Relaxed structures: AgZn2AlTe4

In AgZn2AlTe4, every Ag atom was replaced by Na or Au. Each began in the structure of AgZn2AlTe4, and the atoms and the lattice relaxed within its symmetry.

AgZn2AlTe4 (I-42m), relaxed in optPBE-vdW (VASP):
{"group": "I-42m", "cell": {"a": 6.321, "c": 12.366}, "sites": [["Ag", "2a", 0, 0, 0], ["Al", "2b", 0, 0, 0.5], ["Te", "8i", 0.2401, 0.2401, 0.6272], ["Zn", "4d", 0, 0.5, 0.25]]}

AgZn2AlTe4 (I-42m), relaxed in HISS (our DFT code):
{"group": "I-42m", "cell": {"a": 6.224, "c": 12.18}, "sites": [["Ag", "2a", 0, 0, 0], ["Al", "2b", 0, 0, 0.5], ["Te", "8i", 0.2387, 0.2387, 0.6278], ["Zn", "4d", 0, 0.5, 0.25]]}

AgZn2AlTe4 (I-42m), relaxed in rev-vdW-DF2 (CP2K):
{"group": "I-42m", "cell": {"a": 6.293, "c": 12.309}, "sites": [["Ag", "2a", 0, 0, 0], ["Al", "2b", 0, 0, 0.5], ["Te", "8i", 0.2403, 0.2403, 0.6274], ["Zn", "4d", 0, 0.5, 0.25]]}

NaZn2AlTe4 (I-42m), relaxed in PBEsol (our DFT code):
{"group": "I-42m", "cell": {"a": 6.388, "c": 12.03}, "sites": [["Al", "2b", 0, 0, 0.5], ["Na", "2a", 0, 0, 0], ["Te", "8i", 0.2292, 0.2292, 0.6334], ["Zn", "4d", 0, 0.5, 0.25]]}

NaZn2AlTe4 (I-42m), relaxed in optPBE-vdW (VASP):
{"group": "I-42m", "cell": {"a": 6.523, "c": 12.195}, "sites": [["Al", "2b", 0, 0, 0.5], ["Na", "2a", 0, 0, 0], ["Te", "8i", 0.2297, 0.2297, 0.631], ["Zn", "4d", 0, 0.5, 0.25]]}

NaZn2AlTe4 (I-42m), relaxed in HSE06 (our DFT code):
{"group": "I-42m", "cell": {"a": 6.46, "c": 12.079}, "sites": [["Al", "2b", 0, 0, 0.5], ["Na", "2a", 0, 0, 0], ["Te", "8i", 0.2277, 0.2277, 0.6319], ["Zn", "4d", 0, 0.5, 0.25]]}

NaZn2AlTe4 (I-42m), relaxed in HISS (our DFT code):
{"group": "I-42m", "cell": {"a": 6.425, "c": 12.037}, "sites": [["Al", "2b", 0, 0, 0.5], ["Na", "2a", 0, 0, 0], ["Te", "8i", 0.2274, 0.2274, 0.6323], ["Zn", "4d", 0, 0.5, 0.25]]}

NaZn2AlTe4 (I-42m), relaxed in rev-vdW-DF2 (CP2K):
{"group": "I-42m", "cell": {"a": 6.494, "c": 12.148}, "sites": [["Al", "2b", 0, 0, 0.5], ["Na", "2a", 0, 0, 0], ["Te", "8i", 0.2297, 0.2297, 0.6314], ["Zn", "4d", 0, 0.5, 0.25]]}

AuZn2AlTe4 (I-42m), relaxed in optPBE-vdW (VASP):
{"group": "I-42m", "cell": {"a": 6.285, "c": 12.396}, "sites": [["Al", "2b", 0, 0, 0.5], ["Au", "2a", 0, 0, 0], ["Te", "8i", 0.2424, 0.2424, 0.6265], ["Zn", "4d", 0, 0.5, 0.25]]}

AuZn2AlTe4 (I-42m), relaxed in HSE06 (our DFT code):
{"group": "I-42m", "cell": {"a": 6.206, "c": 12.256}, "sites": [["Al", "2b", 0, 0, 0.5], ["Au", "2a", 0, 0, 0], ["Te", "8i", 0.2423, 0.2423, 0.6263], ["Zn", "4d", 0, 0.5, 0.25]]}

AuZn2AlTe4 (I-42m), relaxed in HISS (our DFT code):
{"group": "I-42m", "cell": {"a": 6.172, "c": 12.201}, "sites": [["Al", "2b", 0, 0, 0.5], ["Au", "2a", 0, 0, 0], ["Te", "8i", 0.242, 0.242, 0.6267], ["Zn", "4d", 0, 0.5, 0.25]]}

AuZn2AlTe4 (I-42m), relaxed in rev-vdW-DF2 (CP2K):
{"group": "I-42m", "cell": {"a": 6.251, "c": 12.35}, "sites": [["Al", "2b", 0, 0, 0.5], ["Au", "2a", 0, 0, 0], ["Te", "8i", 0.2428, 0.2428, 0.6267], ["Zn", "4d", 0, 0.5, 0.25]]}

AuZn2AlTe4 (I-42m), held on the lattice of AgZn2AlTe4, relaxed in r2SCAN (our DFT code):
{"group": "I-42m", "cell": {"a": 6.231, "c": 12.214}, "sites": [["Al", "2b", 0, 0, 0.5], ["Au", "2a", 0, 0, 0], ["Te", "8i", 0.2428, 0.2428, 0.627], ["Zn", "4d", 0, 0.5, 0.25]]}

AuZn2AlTe4 (I-42m), held on the lattice of AgZn2AlTe4, relaxed in PBEsol (our DFT code):
{"group": "I-42m", "cell": {"a": 6.166, "c": 12.156}, "sites": [["Al", "2b", 0, 0, 0.5], ["Au", "2a", 0, 0, 0], ["Te", "8i", 0.2448, 0.2448, 0.6272], ["Zn", "4d", 0, 0.5, 0.25]]}

AuZn2AlTe4 (I-42m), held on the lattice of AgZn2AlTe4, relaxed in optPBE-vdW (VASP):
{"group": "I-42m", "cell": {"a": 6.32, "c": 12.365}, "sites": [["Al", "2b", 0, 0, 0.5], ["Au", "2a", 0, 0, 0], ["Te", "8i", 0.2423, 0.2423, 0.6264], ["Zn", "4d", 0, 0.5, 0.25]]}

AuZn2AlTe4 (I-42m), held on the lattice of AgZn2AlTe4, relaxed in HSE06 (our DFT code):
{"group": "I-42m", "cell": {"a": 6.255, "c": 12.231}, "sites": [["Al", "2b", 0, 0, 0.5], ["Au", "2a", 0, 0, 0], ["Te", "8i", 0.2422, 0.2422, 0.6261], ["Zn", "4d", 0, 0.5, 0.25]]}

AuZn2AlTe4 (I-42m), held on the lattice of AgZn2AlTe4, relaxed in HISS (our DFT code):
{"group": "I-42m", "cell": {"a": 6.224, "c": 12.179}, "sites": [["Al", "2b", 0, 0, 0.5], ["Au", "2a", 0, 0, 0], ["Te", "8i", 0.2419, 0.2419, 0.6265], ["Zn", "4d", 0, 0.5, 0.25]]}

AuZn2AlTe4 (I-42m), held on the lattice of AgZn2AlTe4, relaxed in rev-vdW-DF2 (CP2K):
{"group": "I-42m", "cell": {"a": 6.293, "c": 12.309}, "sites": [["Al", "2b", 0, 0, 0.5], ["Au", "2a", 0, 0, 0], ["Te", "8i", 0.2428, 0.2428, 0.6266], ["Zn", "4d", 0, 0.5, 0.25]]}
